Relaxed point defects in TiTaC2 (P4/mmm)

Each is one defect in a periodic cell, named by the atoms that it adds and removes. Nearby atoms may have rearranged, and its site needn't be the most stable one. Unless it was free, the lattice is the bulk crystal's, which may come from another functional.

Te in place of one C atom (C33Ta17TeTi17), relaxed in r2SCAN:
68
Lattice="3.1152 0 8.7829 6.2303 -6.2303 -4.3915 9.3455 3.1152 0" pbc="T T T"
Ta 10.906 -4.675 -2.224
C 3.119 -3.111 -2.188
C 6.232 -3.115 -2.175
C 9.346 -3.107 -2.189
C 12.462 -3.112 -2.204
C 15.573 -3.119 -2.172
Ta 7.788 -1.554 -2.194
Ta 14.015 -1.56 -2.178
Ta 10.918 -1.536 -2.175
Ta 7.772 -4.668 -1.869
C 10.896 -4.66 -0.115
Ti 6.21 -3.102 0.038
Ti 12.487 -3.088 -0.033
Ti 15.55 -3.143 0.033
Ti 9.346 -3.045 -0.003
C 4.717 -1.622 0.004
C 7.793 -1.553 0.004
C 14.016 -1.561 0.01
C 10.906 -1.547 -0.005
Ti 3.319 -0.198 -0.001
Ti 6.259 -0.001 -0.001
Ti 9.343 -0.016 0.001
Ti 12.446 -0.032 0.003
C 7.733 1.498 -0.002
C 10.902 1.54 0.001
Ti 9.146 2.914 0
C 7.795 -4.685 0.115
Ta 10.919 -4.677 1.869
Ta 7.785 -4.67 2.224
C 6.237 -3.113 2.209
C 9.347 -3.109 2.189
C 12.463 -3.111 2.172
C 15.574 -3.118 2.204
Ta 4.69 -1.579 2.207
Ta 10.901 -1.554 2.189
Ta 7.771 -1.536 2.184
Ta 14.026 -1.545 2.173
C 3.113 -0.006 2.202
C 6.224 -0.003 2.183
C 9.344 0.001 2.193
C 12.462 -0.001 2.198
Ta 7.78 1.545 2.218
Ta 10.905 1.554 2.202
C 7.782 -4.671 4.419
Te 10.903 -4.673 4.391
Ti 6.201 -3.114 4.392
Ti 15.576 -3.115 4.391
Ti 9.142 -2.918 4.393
Ti 12.66 -2.914 4.391
C 4.668 -1.562 4.388
C 7.744 -1.493 4.387
C 10.904 -1.54 4.39
C 14.073 -1.498 4.393
Ti 3.114 -0.07 4.395
Ti 6.251 -0.014 4.353
Ti 9.361 0.032 4.389
Ti 12.463 0.016 4.39
C 10.9 1.547 4.397
C 7.79 1.561 4.381
Ta 4.672 -1.561 6.585
Ta 7.788 -1.558 6.587
C 3.115 -0.009 6.58
C 6.229 -0.001 6.566
C 9.342 -0.004 6.58
C 12.461 0 6.587
Ta 10.889 1.536 6.566
Ta 7.791 1.56 6.57
C 7.794 1.556 8.755
